Relaxed structures from a DFT study of an O vacancy holding one H in amorphous In-Ga-Zn oxide (In:Ga:Zn = 3:1:1)

They can include metastable forms and reference structures, such as a clean host or a free molecule. Learned potentials proposed many of the starting structures, and made any amorphous part.

A periodic cell (Ga14HIn42O97Zn14, charge +1), relaxed in r2SCAN:
168
Lattice="12.9995 0 0 0 12.9995 0 0 0 12.9995" pbc="T T T"
O 5.072 5.613 0.05
O 2.392 2.454 0.091
O 12.511 2.386 0.225
Ga 7.967 11.046 0.215
In 0.791 4.073 0.337
In 1.709 11.348 0.346
O 8.085 6.688 0.44
In 9.081 4.513 0.589
O 8.725 9.426 0.724
O 9.694 2.485 0.834
In 12.772 8.858 0.823
O 8.917 12.54 0.76
Zn 3.711 1.234 0.895
Zn 6.999 8.42 0.958
O 3.614 10.442 1.027
In 5.524 3.899 1.109
O 11.327 10.758 1.069
Ga 5.233 11.362 1.07
O 2.453 4.878 1.266
O 0.259 6.885 1.35
O 10.967 7.915 1.595
O 1 0.023 1.66
Zn 4.877 6.729 1.708
O 3.123 7.753 1.744
O 4.769 12.941 1.792
O 7.414 4.205 1.917
O 6.724 10.657 1.914
In 11.446 2.449 2.008
O 0.902 10.216 1.957
O 12.485 4.407 2.104
Ga 1.854 6.412 2.062
O 4.431 2.531 2.268
O 9.901 5.343 2.337
Ga 11.609 6.175 2.253
O 10.901 0.467 2.534
In 10.047 9.654 2.497
Ga 9.106 0.043 2.571
In 12.369 11.888 2.563
O 6.416 7.549 2.655
O 7.696 1.147 2.914
O 4.767 5.17 2.915
In 8.237 6.471 2.894
In 2.795 9.664 2.925
In 3.024 3.92 3.162
In 5.53 1.03 3.454
In 1.817 0.492 3.625
In 8.037 3.161 3.551
O 9.099 11.441 3.559
O 1.451 2.597 3.659
O 1.639 5.623 3.731
O 9.141 8.213 3.735
O 11.65 10.313 3.921
O 11.055 3.057 3.989
In 7.107 10.875 3.99
O 2.434 11.461 4.012
O 11.797 6.602 4.061
In 12.966 3.976 4.263
Zn 5.947 8.224 4.416
O 1.56 8.729 4.378
O 4.371 9.475 4.362
O 7.676 5.21 4.547
O 0.095 12.63 4.505
O 3.669 0.871 4.602
O 5.826 12.303 4.612
O 6.148 2.823 4.651
In 5.524 4.98 4.87
In 0.599 6.962 5.008
In 0.649 10.467 5.246
Zn 10.518 11.398 5.154
O 8.72 2.464 5.35
O 3.563 4.089 5.337
In 10.606 7.972 5.258
In 3.975 11.703 5.441
O 6.954 9.487 5.45
Ga 10.546 2.342 5.642
O 5.138 6.94 5.681
In 3.373 8.448 5.926
O 10.429 0.339 6.03
O 0.279 4.938 6.133
In 3.302 2.162 6.199
O 12.384 2.356 6.206
Zn 8.843 4.966 6.154
O 9.883 9.824 6.202
Ga 6.993 2.344 6.273
O 12.437 8.224 6.388
O 2.054 7.005 6.522
O 2.458 10.289 6.519
In 12.756 0.325 6.556
O 9.732 6.614 6.556
O 1.891 0.639 6.721
O 12.35 11.256 6.734
Zn 8.181 9.04 6.813
In 2.643 5.085 7.046
O 7.372 0.694 7.056
O 10.345 3.745 7.074
O 5.185 2.174 7.202
O 7.423 3.949 7.231
Ga 9.124 0.27 7.342
Ga 12.336 3.861 7.403
O 4.5 11.857 7.471
In 5.647 7.006 7.85
O 2.321 3.159 7.938
O 4.613 5.24 7.863
O 7.534 7.637 7.97
In 10.931 10.44 8.026
In 0.214 7.305 8.083
O 4.052 8.426 8.111
In 5.579 0.419 8.305
Zn 5.644 3.773 8.406
O 9.348 11.798 8.411
In 3.19 10.463 8.475
In 9.54 6.977 8.594
In 1.911 1.086 8.747
O 12.682 0.562 8.779
In 8.863 3.402 8.783
O 1.689 5.959 8.842
O 9.588 9.079 8.804
O 9.465 1.383 8.852
O 1.242 8.784 9.225
H 11.639 3.386 9.348
O 11.579 6.705 9.253
Zn 2.761 7.529 9.387
O 2.008 11.989 9.361
O 6.807 2.837 9.605
O 3.976 0.987 9.746
O 9.086 5.257 9.731
Zn 11.255 1.265 9.844
In 1.348 4.116 9.782
O 6.63 12.431 9.78
O 11.866 10.629 9.941
Zn 0.194 11.974 9.885
O 11.004 3.222 10.098
O 6.723 9.513 10.138
In 8.652 12.764 10.179
O 5.899 6.312 10.314
Ga 8.543 9.408 10.254
O 4.139 10.595 10.478
O 1.47 2.064 10.565
O 3.4 4.359 10.649
In 11.385 5.251 10.74
Zn 0.114 9.141 10.717
Ga 5.901 11.046 10.702
Zn 3.352 12.354 10.748
Zn 5.618 8.173 10.937
O 8.834 7.736 10.963
O 3.592 7.39 11.116
In 3.546 2.402 11.28
In 7.721 5.974 11.282
O 10.523 0.226 11.418
Ga 6.869 2.576 11.405
Ga 4.388 5.701 11.356
O 8.951 10.89 11.381
O 0.322 4.857 11.458
O 8.028 1.191 11.625
O 11.631 8.916 12.011
In 11.141 11.145 11.971
O 0.149 12.124 11.959
O 7.68 4.082 12.085
O 1.423 9.401 12.336
O 5.325 2.485 12.428
In 0.877 1.048 12.526
O 10.478 5.681 12.491
O 6.273 11.427 12.486
O 2.852 12.908 12.475
Ga 9.45 1.047 12.754
In 9.911 7.738 12.778
O 5.452 8.535 12.827
In 3.36 8.685 12.766

A periodic cell (Ga14HIn42O97Zn14, charge +1), relaxed in HSE06:
168
Lattice="12.9995 0 0 0 12.9995 0 0 0 12.9995" pbc="T T T"
O 2.417 2.446 0.05
O 5.02 5.6 0.058
Ga 7.977 11.051 0.211
O 12.558 2.355 0.258
In 0.795 4.051 0.326
In 1.702 11.335 0.364
O 8.084 6.694 0.512
In 9.061 4.515 0.601
O 8.729 9.443 0.749
Zn 3.75 1.234 0.849
O 9.723 2.498 0.809
In 12.762 8.856 0.827
O 8.904 12.552 0.765
Zn 6.99 8.446 0.996
In 5.5 3.896 1.09
O 3.603 10.43 1.051
O 11.332 10.77 1.068
Ga 5.224 11.346 1.062
O 2.424 4.854 1.284
O 0.248 6.892 1.353
O 10.966 7.915 1.596
O 1.007 0.005 1.683
Zn 4.875 6.728 1.709
O 3.098 7.738 1.765
O 4.805 12.947 1.758
O 7.391 4.137 1.876
O 6.708 10.638 1.909
In 11.447 2.454 2.002
O 0.894 10.201 1.961
O 12.481 4.41 2.086
Ga 1.83 6.392 2.062
O 4.428 2.529 2.256
O 9.894 5.339 2.338
Ga 11.606 6.173 2.26
O 10.903 0.473 2.525
In 10.066 9.656 2.507
Ga 9.115 0.04 2.573
In 12.363 11.901 2.561
O 6.409 7.542 2.675
O 7.703 1.129 2.939
O 4.755 5.16 2.91
In 8.25 6.497 2.886
In 2.763 9.649 2.943
In 3.031 3.916 3.168
In 5.518 1.028 3.433
In 7.991 3.15 3.53
In 1.813 0.497 3.632
O 9.097 11.438 3.554
O 1.475 2.6 3.669
O 1.624 5.618 3.732
O 9.175 8.208 3.739
O 11.649 10.348 3.905
O 11.129 3.026 3.992
In 7.111 10.899 3.959
O 2.439 11.464 4.009
O 11.809 6.614 4.054
In 12.993 3.984 4.242
Zn 5.909 8.233 4.418
O 1.521 8.755 4.423
O 4.322 9.455 4.379
O 7.656 5.206 4.5
O 0.112 12.627 4.522
O 3.663 0.874 4.599
O 6.145 2.807 4.643
O 5.809 12.296 4.567
In 5.528 4.995 4.842
In 0.597 6.95 5.03
In 0.671 10.522 5.241
Zn 10.523 11.375 5.173
O 8.745 2.541 5.321
O 3.593 4.094 5.346
In 10.606 7.926 5.275
O 6.951 9.51 5.396
In 3.984 11.711 5.414
Ga 10.567 2.336 5.636
O 5.146 6.932 5.69
In 3.332 8.465 5.947
O 10.413 0.341 6.029
O 0.248 4.92 6.109
Zn 8.845 4.908 6.108
In 3.317 2.165 6.197
O 12.381 2.318 6.242
O 9.898 9.791 6.226
Ga 7.008 2.342 6.252
O 12.405 8.123 6.424
O 9.658 6.595 6.531
O 2.083 6.967 6.495
O 2.474 10.328 6.528
In 12.764 0.314 6.578
O 1.893 0.657 6.731
O 12.332 11.246 6.728
Zn 8.162 9.043 6.756
O 7.39 0.702 7.035
O 10.362 3.724 7.086
In 2.711 5.09 7.076
O 5.201 2.175 7.194
O 7.436 3.929 7.22
Ga 9.131 0.267 7.353
Ga 12.354 3.842 7.396
O 4.545 11.9 7.426
In 5.645 7.055 7.83
O 2.365 3.164 7.921
O 4.653 5.279 7.905
O 7.52 7.703 7.978
In 10.93 10.429 8.048
In 0.18 7.233 8.11
O 4.038 8.457 8.103
In 5.602 0.445 8.304
Zn 5.679 3.782 8.38
In 3.277 10.535 8.443
O 9.358 11.794 8.419
In 9.521 6.966 8.557
In 1.92 1.097 8.743
O 12.691 0.553 8.789
In 8.872 3.4 8.77
O 1.703 5.95 8.831
O 9.462 1.378 8.859
O 9.656 9.039 8.871
O 11.538 6.632 9.24
O 1.155 8.711 9.242
O 2.031 11.998 9.341
H 11.626 3.392 9.363
Zn 2.733 7.566 9.4
O 6.829 2.847 9.604
O 3.986 1.008 9.742
In 1.295 4.111 9.748
O 9.036 5.269 9.686
Zn 11.255 1.268 9.841
O 6.655 12.45 9.764
Zn 0.221 11.97 9.893
O 11.872 10.646 9.954
O 10.979 3.232 10.092
O 6.737 9.523 10.161
In 8.669 12.765 10.187
Ga 8.555 9.396 10.267
O 5.905 6.337 10.364
O 4.178 10.655 10.424
O 1.48 2.068 10.547
O 3.367 4.396 10.648
Zn 0.081 9.122 10.736
Ga 5.933 11.069 10.692
Zn 3.352 12.383 10.747
In 11.371 5.24 10.756
O 8.785 7.747 11.031
Zn 5.636 8.189 10.989
O 3.585 7.418 11.126
In 3.547 2.45 11.239
In 7.738 5.963 11.268
O 10.52 0.224 11.423
Ga 6.881 2.585 11.399
Ga 4.375 5.724 11.352
O 8.96 10.893 11.386
O 0.297 4.827 11.459
O 8.031 1.195 11.624
O 11.611 8.921 12.034
In 11.152 11.15 11.975
O 0.159 12.129 11.97
O 7.688 4.092 12.078
O 5.321 2.5 12.396
O 1.42 9.397 12.358
In 0.911 1.036 12.525
O 10.407 5.686 12.455
O 6.28 11.413 12.485
O 2.843 12.875 12.489
Ga 9.446 1.05 12.755
In 9.886 7.74 12.809
In 3.337 8.662 12.804
O 5.424 8.53 12.873

A periodic cell (Ga14HIn42O97Zn14, charge +1), relaxed in r2SCAN:
168
Lattice="12.9995 0 0 0 12.9995 0 0 0 12.9995" pbc="T T T"
O 12.52 2.404 0.147
O 2.417 2.457 0.105
O 5.034 5.608 0.088
O 5.394 8.444 0.083
In 0.83 4.065 0.323
In 1.656 11.368 0.389
O 9.643 2.614 0.723
In 8.961 4.738 0.675
O 8.646 9.581 0.668
O 8.799 12.705 0.676
In 12.677 8.88 0.809
Zn 3.725 1.209 0.914
O 8.138 6.872 0.885
In 5.483 3.91 1.129
O 3.554 10.472 1.067
O 11.288 10.823 1.054
Ga 5.238 11.307 1.127
O 2.439 4.905 1.281
O 0.206 6.924 1.341
Zn 6.959 8.638 1.293
O 10.871 7.955 1.559
O 0.956 0.043 1.696
Zn 4.884 6.777 1.702
O 3.064 7.79 1.815
O 4.849 12.944 1.778
In 11.381 2.471 1.859
O 7.346 4.165 1.934
O 12.438 4.444 2.015
Ga 1.802 6.442 2.044
O 0.815 10.228 1.996
O 6.509 10.463 2.131
Ga 11.529 6.213 2.174
O 4.427 2.518 2.298
In 9.958 9.733 2.378
Ga 9.044 0.061 2.489
O 10.838 0.49 2.497
O 9.875 5.297 2.508
In 12.309 11.918 2.573
O 6.306 7.54 2.825
O 7.713 1.17 3.047
O 4.735 5.199 2.961
In 8.227 6.582 3.007
In 2.685 9.65 2.955
In 3.044 3.943 3.169
In 5.528 1.027 3.486
O 9.046 11.454 3.483
O 1.484 2.615 3.638
In 7.97 3.214 3.58
In 1.761 0.526 3.66
O 1.598 5.641 3.714
O 9.045 8.407 3.72
O 11.285 2.862 3.895
O 11.779 6.698 3.988
O 11.597 10.244 3.954
O 2.335 11.482 4.044
In 0.008 4.035 4.089
In 7.106 10.876 4.084
O 4.241 9.57 4.432
Zn 5.8 8.322 4.458
O 1.44 8.734 4.48
O 0.004 12.689 4.546
O 3.644 0.858 4.629
O 7.569 5.242 4.572
O 6.16 2.807 4.727
O 5.809 12.313 4.662
In 5.458 5.089 4.943
In 0.524 6.89 5.052
In 10.679 8.154 5.053
Zn 10.417 11.309 5.129
In 0.631 10.577 5.235
Ga 10.569 1.97 5.295
O 8.896 2.715 5.383
O 3.552 4.098 5.355
In 3.948 11.671 5.416
O 6.864 9.493 5.547
O 10.269 0.163 5.83
O 5.033 7.065 5.773
O 0.261 4.799 6.023
In 3.284 8.484 5.974
Zn 8.835 4.911 6.053
In 3.337 2.166 6.22
O 9.339 6.896 6.197
O 9.857 9.765 6.236
Ga 7.033 2.329 6.304
O 11.931 2.227 6.521
O 2.005 6.969 6.522
Zn 8.213 8.582 6.466
O 12.181 7.84 6.623
O 2.345 10.29 6.587
In 12.721 0.277 6.673
O 1.818 0.714 6.723
O 12.312 11.2 6.788
O 7.354 0.63 6.956
In 2.733 5.087 7.104
Ga 9.092 0.162 7.269
O 5.228 2.156 7.284
O 7.548 3.857 7.286
O 10.426 4.52 7.306
Ga 12.273 3.883 7.37
O 4.416 11.825 7.452
O 4.785 5.231 7.667
O 2.393 3.171 7.958
In 5.551 7.128 7.983
In 10.172 6.641 8.076
In 0.549 7.477 8.1
O 7.51 7.685 8.132
In 10.864 10.292 8.072
O 3.937 8.453 8.17
In 5.566 0.309 8.255
O 9.32 11.696 8.342
Zn 5.728 3.772 8.366
In 3.104 10.485 8.537
O 9.486 1.343 8.666
O 12.7 0.6 8.831
In 1.939 1.109 8.766
In 9.097 3.439 8.777
H 12.35 5.498 8.862
O 1.879 6.007 8.897
O 9.944 8.592 8.943
O 11.991 6.354 9.237
O 1.353 8.915 9.343
O 1.995 12.048 9.414
O 9.315 5.443 9.613
Zn 2.868 7.609 9.625
Ga 8.238 8.644 9.592
O 4.017 0.989 9.752
Zn 11.301 1.467 9.796
O 6.947 3.504 9.813
In 1.359 4.144 9.786
O 6.652 12.417 9.757
O 11.884 10.632 9.912
Zn 0.164 12.023 9.918
O 6.689 9.452 10.125
In 8.722 12.749 10.101
O 10.591 3.141 10.29
O 5.675 6.469 10.3
O 4.142 10.638 10.486
O 1.5 2.085 10.574
O 3.414 4.349 10.645
In 7.553 5.589 10.656
Ga 5.933 11.003 10.667
Zn 0.102 9.234 10.79
Zn 3.382 12.382 10.79
In 11.252 4.946 10.944
O 8.22 7.588 11.159
In 3.573 2.408 11.289
O 9.012 11.029 11.325
O 10.56 0.31 11.359
Ga 4.273 5.741 11.445
O 3.195 7.224 11.421
O 8.04 1.291 11.455
Ga 6.914 2.694 11.483
O 0.273 4.803 11.459
Zn 6.226 8.076 11.46
In 11.085 11.183 11.917
O 11.525 8.938 11.996
O 0.121 12.134 11.976
O 7.601 4.255 12.203
O 5.348 2.487 12.436
O 1.36 9.449 12.384
In 0.89 1.054 12.498
O 6.259 11.32 12.506
O 2.828 12.914 12.511
Ga 9.46 1.18 12.616
O 10.455 5.799 12.591
In 9.701 7.81 12.726
In 3.328 8.717 12.816
Ga 8.075 11.166 12.917

A periodic cell (Ga14HIn42O97Zn14, charge +1), relaxed in HSE06:
168
Lattice="12.9995 0 0 0 12.9995 0 0 0 12.9995" pbc="T T T"
O 2.438 2.443 0.07
O 5.003 5.584 0.092
O 5.382 8.425 0.11
O 12.569 2.367 0.191
In 0.831 4.042 0.318
In 1.651 11.352 0.402
O 9.671 2.624 0.7
In 8.957 4.745 0.681
O 8.647 9.59 0.686
O 8.787 12.712 0.68
In 12.675 8.877 0.804
Zn 3.743 1.206 0.887
O 8.139 6.875 0.903
In 5.482 3.896 1.113
O 3.545 10.454 1.088
O 11.296 10.831 1.052
Ga 5.227 11.296 1.128
O 2.41 4.879 1.298
O 0.201 6.928 1.346
Zn 6.954 8.643 1.316
O 10.876 7.961 1.546
O 0.969 0.014 1.723
Zn 4.897 6.772 1.696
O 3.045 7.772 1.84
O 4.856 12.941 1.764
In 11.379 2.46 1.852
O 7.347 4.114 1.907
O 12.432 4.442 2.013
Ga 1.785 6.422 2.05
O 0.815 10.205 1.995
O 6.485 10.453 2.141
Ga 11.532 6.224 2.183
O 4.434 2.517 2.286
In 9.98 9.735 2.38
Ga 9.043 0.054 2.49
O 10.834 0.481 2.482
O 9.876 5.315 2.5
In 12.308 11.924 2.575
O 6.312 7.525 2.849
O 4.731 5.187 2.948
O 7.706 1.155 3.044
In 8.242 6.596 3.013
In 2.652 9.631 2.978
In 3.057 3.937 3.171
In 5.516 1.016 3.472
O 9.036 11.447 3.473
In 7.935 3.195 3.571
In 1.764 0.517 3.671
O 1.521 2.608 3.652
O 1.591 5.631 3.717
O 9.08 8.401 3.713
O 11.33 2.813 3.883
O 11.602 10.295 3.934
O 11.784 6.753 3.977
In 0.026 4.003 4.061
In 7.107 10.887 4.067
O 2.334 11.471 4.056
O 7.558 5.233 4.547
Zn 5.773 8.323 4.473
O 1.405 8.733 4.526
O 4.201 9.544 4.452
O 3.64 0.856 4.634
O 5.791 12.299 4.63
O 0.021 12.696 4.565
O 6.156 2.784 4.717
In 5.462 5.115 4.903
In 0.51 6.852 5.066
In 10.663 8.13 5.079
Zn 10.419 11.314 5.129
In 0.633 10.597 5.248
Ga 10.57 1.966 5.287
O 8.905 2.727 5.345
O 3.589 4.116 5.372
In 3.953 11.661 5.401
O 6.882 9.498 5.506
O 10.242 0.168 5.823
O 5.015 7.05 5.787
O 0.194 4.787 5.967
Zn 8.829 4.904 6.041
In 3.243 8.478 5.99
In 3.346 2.178 6.213
O 9.313 6.895 6.211
O 9.885 9.76 6.239
Ga 7.031 2.317 6.289
O 11.906 2.212 6.537
O 1.997 6.935 6.525
Zn 8.213 8.614 6.483
O 2.35 10.299 6.595
In 12.735 0.287 6.683
O 1.818 0.747 6.733
O 12.142 7.747 6.662
O 12.313 11.212 6.795
O 7.355 0.628 6.946
In 2.798 5.098 7.148
Ga 9.091 0.176 7.275
O 5.234 2.15 7.28
O 7.557 3.833 7.268
O 10.428 4.524 7.302
Ga 12.274 3.882 7.354
O 4.433 11.845 7.421
O 4.799 5.261 7.749
O 2.424 3.181 7.942
In 5.537 7.156 7.988
In 10.202 6.643 8.058
In 0.541 7.435 8.106
O 7.464 7.748 8.129
In 10.857 10.309 8.085
O 3.92 8.465 8.169
In 5.572 0.313 8.25
Zn 5.758 3.768 8.348
O 9.332 11.716 8.349
In 3.141 10.521 8.514
O 9.469 1.356 8.672
O 12.706 0.606 8.831
In 1.946 1.12 8.764
In 9.105 3.458 8.763
H 12.341 5.489 8.889
O 1.881 6.006 8.907
O 9.928 8.596 8.914
O 11.98 6.335 9.264
O 1.304 8.884 9.336
O 2.002 12.055 9.394
O 9.291 5.463 9.572
Zn 2.836 7.636 9.641
Ga 8.238 8.63 9.601
O 4.018 1.005 9.747
O 6.667 12.433 9.745
Zn 11.293 1.474 9.791
O 6.972 3.519 9.807
In 1.32 4.138 9.763
O 11.879 10.643 9.918
Zn 0.171 12.025 9.911
In 8.729 12.763 10.107
O 6.724 9.469 10.179
O 10.604 3.172 10.251
O 5.696 6.472 10.329
O 4.174 10.687 10.428
O 1.508 2.087 10.561
O 3.384 4.372 10.651
In 7.568 5.595 10.654
Ga 5.955 11.023 10.665
Zn 0.086 9.226 10.796
Zn 3.375 12.399 10.783
In 11.248 4.951 10.95
O 8.233 7.584 11.167
In 3.578 2.442 11.259
O 9.028 11.063 11.343
O 10.56 0.324 11.361
Ga 4.275 5.749 11.438
O 3.232 7.255 11.423
O 8.04 1.298 11.459
Ga 6.932 2.711 11.473
O 0.257 4.766 11.465
Zn 6.227 8.078 11.48
In 11.094 11.194 11.922
O 11.517 8.949 12.007
O 0.13 12.136 11.979
O 7.62 4.268 12.194
O 5.353 2.508 12.402
O 1.364 9.441 12.396
In 0.919 1.041 12.483
O 6.261 11.313 12.512
O 2.818 12.881 12.518
Ga 9.452 1.176 12.62
O 10.418 5.803 12.564
In 9.693 7.812 12.741
In 3.313 8.691 12.866
Ga 8.078 11.167 12.923

A periodic cell (Ga14HIn42O97Zn14, charge +1), relaxed in r2SCAN:
168
Lattice="12.9995 0 0 0 12.9995 0 0 0 12.9995" pbc="T T T"
O 5.071 5.55 0.028
O 12.424 2.268 0.082
O 2.385 2.376 0.168
Ga 7.98 11.005 0.215
In 0.783 3.966 0.345
In 1.682 11.284 0.381
O 8.056 6.646 0.486
O 9.751 2.507 0.732
In 9.096 4.506 0.662
O 8.685 9.361 0.749
O 8.834 12.486 0.692
In 12.762 8.844 0.809
Zn 3.822 1.214 0.934
O 3.608 10.42 1.018
In 5.642 3.896 1.134
Zn 6.907 8.526 1.085
O 11.332 10.718 1.124
Ga 5.217 11.327 1.107
O 2.444 4.844 1.212
O 0.237 6.883 1.401
O 10.946 7.875 1.628
Zn 4.888 6.727 1.652
O 0.921 12.997 1.654
O 3.132 7.732 1.771
O 4.963 12.966 1.784
In 11.453 2.279 1.927
O 12.414 4.34 1.969
Ga 1.869 6.39 1.996
O 0.874 10.19 2.026
O 6.599 10.464 1.981
O 7.466 4.246 2.087
Ga 11.587 6.155 2.239
O 4.538 2.534 2.305
Ga 9.063 0.018 2.403
O 9.888 5.322 2.439
In 10.013 9.615 2.501
O 10.879 0.384 2.638
In 12.381 11.816 2.644
O 6.388 7.515 2.716
O 4.75 5.168 2.878
In 8.2 6.452 2.921
In 2.806 9.68 2.943
O 7.829 1.231 3.054
In 3.045 3.871 3.104
In 5.647 1.05 3.502
O 1.44 2.558 3.512
O 9.007 11.381 3.471
In 1.87 0.468 3.573
In 8.142 3.243 3.74
O 1.669 5.599 3.658
O 2.756 11.592 3.749
O 9.188 8.136 3.797
O 11.204 2.897 3.915
In 12.987 4.058 4.029
O 11.583 10.289 3.973
In 7.049 10.803 4.017
O 11.859 6.332 4.106
O 1.594 8.73 4.384
O 4.382 9.477 4.409
Zn 5.898 8.177 4.482
O 3.73 0.938 4.589
O 0.24 12.484 4.579
O 7.558 5.348 4.683
O 5.909 12.328 4.673
O 6.254 2.862 4.779
In 5.451 5.006 4.838
In 0.646 6.932 4.96
Zn 10.284 11.324 5.064
O 3.58 4.062 5.329
In 10.614 7.858 5.307
Ga 10.611 1.97 5.363
In 0.404 10.2 5.419
In 4.001 11.738 5.4
O 6.959 9.417 5.506
O 8.928 2.672 5.571
O 5.018 6.93 5.741
O 10.315 0.161 5.883
O 0.652 4.591 5.922
In 3.308 8.474 5.933
In 3.346 2.15 6.204
O 12.474 8.33 6.186
O 9.864 9.787 6.224
O 12.14 2.163 6.424
Ga 7.066 2.485 6.419
Zn 8.183 5.617 6.511
O 2.008 6.995 6.512
O 2.433 10.358 6.473
In 12.876 0.175 6.591
O 1.972 0.635 6.758
O 9.839 6.567 6.758
Zn 8.171 8.952 6.869
In 2.664 5.109 7.01
O 12.389 11.204 6.958
O 7.385 0.831 7.171
H 12.137 5.816 7.208
Ga 9.159 0.419 7.338
O 5.136 2.224 7.319
Ga 0.075 3.517 7.27
O 4.555 11.904 7.446
O 7.434 4.008 7.473
O 7.499 7.224 7.699
O 1.947 3.145 7.846
O 4.546 5.221 7.919
In 5.5 7.035 7.94
In 10.77 10.489 8.046
In 0.01 7.045 8.052
O 3.924 8.446 8.16
In 5.609 0.445 8.381
O 9.772 1.781 8.428
In 3.249 10.542 8.411
Zn 5.551 3.793 8.539
O 9.351 11.99 8.455
O 9.28 9.111 8.71
O 12.769 0.563 8.777
In 1.93 0.998 8.815
O 1.717 5.851 8.844
In 9.547 6.977 8.813
O 12.444 3.75 8.97
In 8.63 3.286 9.228
O 0.885 8.557 9.19
Zn 11.537 1.937 9.361
Zn 2.53 7.567 9.439
O 1.946 11.896 9.387
O 11.489 6.905 9.701
O 3.953 0.902 9.786
O 6.602 2.801 9.779
O 9.015 5.217 9.859
O 11.681 10.576 9.95
Zn 0.074 11.881 9.864
O 6.692 12.478 9.882
In 1.41 4.13 9.956
O 6.629 9.475 10.087
O 5.873 6.326 10.316
Ga 8.44 9.39 10.312
In 8.773 12.713 10.324
O 4.154 10.589 10.427
Zn 12.492 8.735 10.472
O 1.53 2.043 10.613
O 10.519 3.009 10.732
O 3.497 4.25 10.655
In 11.343 4.995 10.741
Ga 5.901 11.059 10.702
Zn 3.259 12.25 10.808
O 8.752 7.704 10.954
Zn 5.514 8.19 10.965
O 3.525 7.355 11.098
O 10.634 0.162 11.329
Ga 4.364 5.687 11.348
O 8.334 1.46 11.372
In 3.569 2.301 11.356
In 7.616 5.953 11.43
O 8.909 10.827 11.398
Ga 6.845 2.467 11.573
O 0.302 4.847 11.55
O 0.179 12.046 11.947
Ga 10.091 1.782 12.078
O 11.484 8.933 12.082
In 11.132 11.196 12.06
O 7.485 4.054 12.294
O 1.406 9.342 12.433
In 0.895 0.956 12.533
O 10.451 5.64 12.506
O 6.248 11.286 12.511
O 2.876 12.863 12.533
O 5.312 2.295 12.563
In 9.874 7.68 12.793
In 3.304 8.636 12.798
O 5.394 8.381 12.88
